Relaxed crystal structures

NaTaS3 (Pnma), relaxed in r2SCAN:
{"group": "Pnma", "cell": {"a": 6.7, "b": 9.311, "c": 6.428}, "sites": [["Na", "4c", 0.084, 0.25, 0.9717], ["Ta", "4b", 0, 0, 0.5], ["S", "4c", 0.482, 0.25, 0.1088], ["S", "8d", 0.3077, 0.0541, 0.6867]]}

LiTaS3 (R3c), relaxed in r2SCAN:
{"group": "R3c", "cell": {"a": 6.28, "c": 16.835}, "sites": [["Li", "6a", 0, 0, 0.283], ["Ta", "6a", 0, 0, -0.0142], ["S", "18b", 0.0323, 0.3379, 0.0533]]}

LiTaS3 (C2/m), relaxed in r2SCAN:
{"group": "C2/m", "cell": {"a": 15.947, "b": 3.474, "c": 7.673, "beta": 105.02}, "sites": [["Li", "2a", 0, 0, 0], ["Li", "2c", 0, 0, 0.5], ["Ta", "4i", 0.6514, 0, 0.818], ["S", "4i", 0.1716, 0, 0.0594], ["S", "4i", 0.1736, 0, 0.6178], ["S", "4i", 0.5041, 0, 0.7531]]}
